Relaxed structures: P4/nmm CuMnAs(001) on P63/mmc Mg(10-10)

6 cells of CuMnAs(001) on 5 of Mg(10-10), with [110] along [0001]; the film is strained by −2.0% and −2.0% in the plane and +2.2% along its normal. The learned potential PET-MAD placed the film on the substrate, for up to three pairs of terminations. DFT then relaxed up to 6 Å on each side of the interface, with the rest of the substrate held and the rest of the film rigid, and the same atoms of each slab alone.

The interface (24 As, 24 Cu, 50 Mg and 24 Mn atoms), relaxed in r2SCAN+rVV10:
122
Lattice="0 5.2365 0 -15.7088 0 0 0 0 38.4" pbc="T T F"
Mg -12.571 3.925 6.95
Mg -9.429 3.925 6.95
Mg -6.287 3.925 6.95
Mg -3.146 3.925 6.95
Mg -0.004 3.925 6.95
Mg -14.142 1.307 7.714
Mg -11 1.307 7.714
Mg -7.858 1.307 7.714
Mg -4.717 1.307 7.714
Mg -1.575 1.307 7.714
Mg -14.141 3.926 9.64
Mg -10.999 3.926 9.64
Mg -7.857 3.926 9.64
Mg -4.716 3.926 9.64
Mg -1.574 3.926 9.64
Mg -12.569 1.31 10.492
Mg -9.427 1.31 10.492
Mg -6.285 1.31 10.492
Mg -3.144 1.31 10.492
Mg -0.002 1.31 10.492
Mg -12.567 3.927 12.346
Mg -9.425 3.927 12.346
Mg -6.284 3.927 12.346
Mg -3.142 3.927 12.346
Mg 0 3.927 12.346
Mg -14.138 1.309 13.253
Mg -10.996 1.309 13.253
Mg -7.854 1.309 13.253
Mg -4.713 1.309 13.253
Mg -1.571 1.309 13.253
Mg -14.142 3.875 15.219
Mg -10.996 3.913 15.203
Mg -7.849 3.871 15.223
Mg -4.715 3.832 15.295
Mg -1.567 3.834 15.293
Mg -15.652 1.227 15.816
Mg -6.34 1.223 15.818
Mg -3.139 1.197 15.802
Mg -12.546 1.301 15.806
Mg -9.45 1.299 15.806
Mg -12.612 4.461 18.015
Mg -9.375 4.462 18.02
Mg -4.772 1.893 18.212
Mg -1.5 1.892 18.218
Mg -6.19 4.481 18.218
Mg -3.145 4.484 18.231
Mg -0.096 4.48 18.208
Mg -14.008 1.868 18.373
Mg -11.002 1.863 18.365
Mg -7.991 1.869 18.369
Cu -12.354 0.578 20.334
Cu -9.668 0.578 20.336
Cu -12.344 3.173 20.326
Cu -9.681 3.174 20.327
Cu -4.46 0.538 20.378
Cu -1.86 0.539 20.379
Cu -14.988 0.556 20.396
Cu -7.041 0.554 20.399
Cu -14.964 3.204 20.382
Cu -7.064 3.207 20.384
Cu -4.473 3.246 20.357
Cu -1.846 3.245 20.357
As -11.013 1.879 22.038
As -5.761 1.886 22.066
As -0.558 1.885 22.066
As -13.622 4.495 22.055
As -8.405 4.495 22.058
As -3.159 4.497 22.085
Mn -13.638 1.879 22.5
Mn -8.388 1.879 22.501
Mn -3.16 1.883 22.512
Mn -11.014 4.496 22.493
Mn -5.785 4.5 22.521
Mn -0.533 4.499 22.52
Mn -11.014 1.88 24.548
Mn -5.779 1.881 24.562
Mn -0.54 1.881 24.563
Mn -13.629 4.497 24.553
Mn -8.398 4.498 24.555
Mn -3.159 4.498 24.573
As -13.63 1.88 25.014
As -8.397 1.88 25.015
As -3.159 1.88 25.022
As -11.014 4.498 25.01
As -5.78 4.499 25.022
As -0.538 4.499 25.022
Cu -14.941 0.571 26.736
Cu -12.323 0.571 26.736
Cu -9.704 0.571 26.736
Cu -7.086 0.571 26.736
Cu -4.468 0.571 26.736
Cu -1.85 0.571 26.736
Cu -14.941 3.189 26.736
Cu -12.323 3.189 26.736
Cu -9.704 3.189 26.736
Cu -7.086 3.189 26.736
Cu -4.468 3.189 26.736
Cu -1.85 3.189 26.736
As -11.014 1.88 28.427
As -5.777 1.88 28.427
As -0.541 1.88 28.427
As -13.632 4.498 28.427
As -8.395 4.498 28.427
As -3.159 4.498 28.427
Mn -13.632 1.88 28.912
Mn -8.395 1.88 28.912
Mn -3.159 1.88 28.912
Mn -11.014 4.498 28.912
Mn -5.777 4.498 28.912
Mn -0.541 4.498 28.912
Mn -11.014 1.88 30.965
Mn -5.777 1.88 30.965
Mn -0.541 1.88 30.965
Mn -13.632 4.498 30.965
Mn -8.395 4.498 30.965
Mn -3.159 4.498 30.965
As -13.632 1.88 31.45
As -8.395 1.88 31.45
As -3.159 1.88 31.45
As -11.014 4.498 31.45
As -5.777 4.498 31.45
As -0.541 4.498 31.45

The strained slab of P4/nmm CuMnAs(001) alone (24 As, 24 Cu and 24 Mn atoms), relaxed in r2SCAN+rVV10:
72
Lattice="0 5.2365 0 -15.7088 0 0 0 0 25.6" pbc="T T F"
Cu -14.941 0.568 7.331
Cu -12.323 0.569 7.331
Cu -9.704 0.568 7.331
Cu -7.086 0.569 7.331
Cu -4.468 0.568 7.331
Cu -1.85 0.569 7.331
Cu -14.941 3.187 7.331
Cu -12.323 3.187 7.331
Cu -9.704 3.187 7.331
Cu -7.086 3.187 7.331
Cu -4.468 3.187 7.331
Cu -1.85 3.187 7.331
As -11.013 1.878 8.942
As -5.777 1.878 8.942
As -0.541 1.878 8.942
As -13.632 4.496 8.942
As -8.395 4.496 8.942
As -3.159 4.496 8.942
Mn -13.632 1.878 9.385
Mn -8.396 1.878 9.385
Mn -3.159 1.878 9.385
Mn -11.014 4.496 9.385
Mn -5.777 4.496 9.385
Mn -0.541 4.496 9.385
Mn -11.014 1.878 11.45
Mn -5.777 1.878 11.45
Mn -0.541 1.878 11.45
Mn -13.632 4.496 11.45
Mn -8.395 4.496 11.45
Mn -3.159 4.496 11.45
As -13.632 1.878 11.917
As -8.395 1.878 11.917
As -3.159 1.878 11.917
As -11.013 4.496 11.917
As -5.777 4.496 11.917
As -0.541 4.496 11.917
Cu -14.941 0.569 13.646
Cu -12.322 0.569 13.646
Cu -9.704 0.569 13.646
Cu -7.086 0.569 13.646
Cu -4.468 0.569 13.646
Cu -1.85 0.569 13.646
Cu -14.941 3.187 13.646
Cu -12.322 3.187 13.646
Cu -9.704 3.187 13.646
Cu -7.086 3.187 13.646
Cu -4.468 3.187 13.646
Cu -1.85 3.187 13.646
As -11.013 1.878 15.336
As -5.777 1.878 15.336
As -0.541 1.878 15.336
As -13.631 4.496 15.336
As -8.395 4.496 15.336
As -3.159 4.496 15.336
Mn -13.631 1.878 15.821
Mn -8.395 1.878 15.821
Mn -3.159 1.878 15.821
Mn -11.013 4.496 15.821
Mn -5.777 4.496 15.821
Mn -0.541 4.496 15.821
Mn -11.013 1.878 17.874
Mn -5.777 1.878 17.874
Mn -0.541 1.878 17.874
Mn -13.631 4.496 17.874
Mn -8.395 4.496 17.874
Mn -3.159 4.496 17.874
As -13.631 1.878 18.359
As -8.395 1.878 18.359
As -3.159 1.878 18.359
As -11.013 4.496 18.359
As -5.777 4.496 18.359
As -0.541 4.496 18.359

The interface (24 As, 24 Cu, 50 Mg and 24 Mn atoms), relaxed in r2SCAN+rVV10:
122
Lattice="0 5.2365 0 -15.7088 0 0 0 0 38.4" pbc="T T F"
Mg -12.571 3.925 6.894
Mg -9.429 3.925 6.894
Mg -6.287 3.925 6.894
Mg -3.146 3.925 6.894
Mg -0.004 3.925 6.894
Mg -14.142 1.307 7.658
Mg -11 1.307 7.658
Mg -7.858 1.307 7.658
Mg -4.717 1.307 7.658
Mg -1.575 1.307 7.658
Mg -14.141 3.926 9.585
Mg -10.999 3.926 9.585
Mg -7.857 3.926 9.585
Mg -4.716 3.926 9.585
Mg -1.574 3.926 9.585
Mg -12.569 1.31 10.436
Mg -9.427 1.31 10.436
Mg -6.285 1.31 10.436
Mg -3.144 1.31 10.436
Mg -0.002 1.31 10.436
Mg -12.567 3.927 12.29
Mg -9.425 3.927 12.29
Mg -6.284 3.927 12.29
Mg -3.142 3.927 12.29
Mg 0 3.927 12.29
Mg -14.138 1.309 13.197
Mg -10.996 1.309 13.197
Mg -7.854 1.309 13.197
Mg -4.713 1.309 13.197
Mg -1.571 1.309 13.197
Mg -11 3.933 15.097
Mg -7.856 3.904 15.055
Mg -4.721 3.917 15.093
Mg -14.137 3.959 15.189
Mg -1.572 3.973 15.189
Mg -12.52 1.319 15.844
Mg -9.406 1.288 15.835
Mg -6.309 1.252 15.834
Mg -3.195 1.327 15.836
Mg -0.001 1.363 15.849
Mg -6.304 3.626 17.845
Mg -9.412 3.746 17.833
Mg -12.566 3.609 18.035
Mg -3.171 3.701 18.016
Mg 0 3.635 18.197
Mg -14.066 0.928 18.311
Mg -1.665 1.094 18.319
Mg -4.831 0.984 18.421
Mg -10.878 1.089 18.434
Mg -7.862 1.047 18.452
As -9.218 2.379 20.381
As -3.861 2.36 20.44
As -11.858 4.908 20.432
As -6.514 4.904 20.373
As -14.436 2.337 20.47
As -1.29 4.912 20.462
Mn -9.197 4.959 20.844
Mn -11.837 2.324 20.913
Mn -6.526 2.319 20.857
Mn -1.298 2.328 20.936
Mn -14.425 4.923 20.922
Mn -3.895 4.942 20.897
Mn -14.412 2.314 22.946
Mn -9.177 2.327 22.884
Mn -3.934 2.323 22.923
Mn -11.796 4.939 22.921
Mn -6.553 4.939 22.881
Mn -1.318 4.945 22.944
As -11.787 2.32 23.42
As -6.559 2.322 23.385
As -1.321 2.321 23.436
As -14.409 4.939 23.433
As -9.171 4.944 23.382
As -3.942 4.943 23.415
Cu -13.094 1.012 25.109
Cu -10.472 1.01 25.096
Cu -7.865 1.013 25.087
Cu -5.257 1.015 25.095
Cu -2.638 1.012 25.109
Cu -0.01 1.012 25.114
Cu -13.096 3.629 25.105
Cu -10.474 3.635 25.095
Cu -7.866 3.632 25.088
Cu -5.255 3.628 25.095
Cu -2.636 3.634 25.105
Cu -0.01 3.631 25.109
As -14.41 2.322 26.799
As -9.174 2.322 26.799
As -3.938 2.322 26.799
As -11.792 4.94 26.799
As -6.556 4.94 26.799
As -1.32 4.94 26.799
Mn -11.792 2.322 27.284
Mn -6.556 2.322 27.284
Mn -1.32 2.322 27.284
Mn -14.41 4.94 27.284
Mn -9.174 4.94 27.284
Mn -3.938 4.94 27.284
Mn -14.41 2.322 29.337
Mn -9.174 2.322 29.337
Mn -3.938 2.322 29.337
Mn -11.792 4.94 29.337
Mn -6.556 4.94 29.337
Mn -1.32 4.94 29.337
As -11.792 2.322 29.822
As -6.556 2.322 29.822
As -1.32 2.322 29.822
As -14.41 4.94 29.822
As -9.174 4.94 29.822
As -3.938 4.94 29.822
Cu -13.101 1.013 31.512
Cu -10.483 1.013 31.512
Cu -7.865 1.013 31.512
Cu -5.247 1.013 31.512
Cu -2.629 1.013 31.512
Cu -0.011 1.013 31.512
Cu -13.101 3.631 31.512
Cu -10.483 3.631 31.512
Cu -7.865 3.631 31.512
Cu -5.247 3.631 31.512
Cu -2.629 3.631 31.512
Cu -0.011 3.631 31.512

The strained slab of P4/nmm CuMnAs(001) alone (24 As, 24 Cu and 24 Mn atoms), relaxed in r2SCAN+rVV10:
72
Lattice="0 5.2365 0 -15.7088 0 0 0 0 25.6" pbc="T T F"
As -14.411 2.321 7.241
As -9.175 2.321 7.241
As -3.938 2.321 7.241
As -11.793 4.939 7.241
As -6.557 4.939 7.241
As -1.32 4.939 7.241
Mn -11.793 2.321 7.683
Mn -6.557 2.321 7.683
Mn -1.32 2.321 7.683
Mn -14.411 4.939 7.683
Mn -9.175 4.939 7.683
Mn -3.938 4.939 7.683
Mn -14.411 2.321 9.743
Mn -9.175 2.321 9.743
Mn -3.939 2.321 9.743
Mn -11.793 4.939 9.743
Mn -6.557 4.939 9.743
Mn -1.321 4.939 9.743
As -11.793 2.321 10.263
As -6.557 2.321 10.263
As -1.321 2.321 10.263
As -14.411 4.939 10.263
As -9.175 4.939 10.263
As -3.939 4.939 10.263
Cu -13.102 1.012 11.945
Cu -10.484 1.012 11.945
Cu -7.866 1.012 11.945
Cu -5.248 1.012 11.945
Cu -2.63 1.012 11.945
Cu -0.012 1.012 11.945
Cu -13.102 3.63 11.945
Cu -10.484 3.63 11.945
Cu -7.866 3.63 11.945
Cu -5.248 3.63 11.945
Cu -2.63 3.63 11.945
Cu -0.012 3.63 11.945
As -14.412 2.321 13.646
As -9.175 2.321 13.646
As -3.939 2.321 13.646
As -11.793 4.939 13.646
As -6.557 4.939 13.646
As -1.321 4.939 13.646
Mn -11.793 2.321 14.13
Mn -6.557 2.321 14.13
Mn -1.321 2.321 14.13
Mn -14.412 4.939 14.13
Mn -9.175 4.939 14.13
Mn -3.939 4.939 14.13
Mn -14.412 2.321 16.183
Mn -9.175 2.321 16.183
Mn -3.939 2.321 16.183
Mn -11.793 4.939 16.183
Mn -6.557 4.939 16.183
Mn -1.321 4.939 16.183
As -11.793 2.321 16.668
As -6.557 2.321 16.668
As -1.321 2.321 16.668
As -14.412 4.939 16.668
As -9.175 4.939 16.668
As -3.939 4.939 16.668
Cu -13.102 1.012 18.359
Cu -10.484 1.012 18.359
Cu -7.866 1.012 18.359
Cu -5.248 1.012 18.359
Cu -2.63 1.012 18.359
Cu -0.012 1.012 18.359
Cu -13.102 3.63 18.359
Cu -10.484 3.63 18.359
Cu -7.866 3.63 18.359
Cu -5.248 3.63 18.359
Cu -2.63 3.63 18.359
Cu -0.012 3.63 18.359
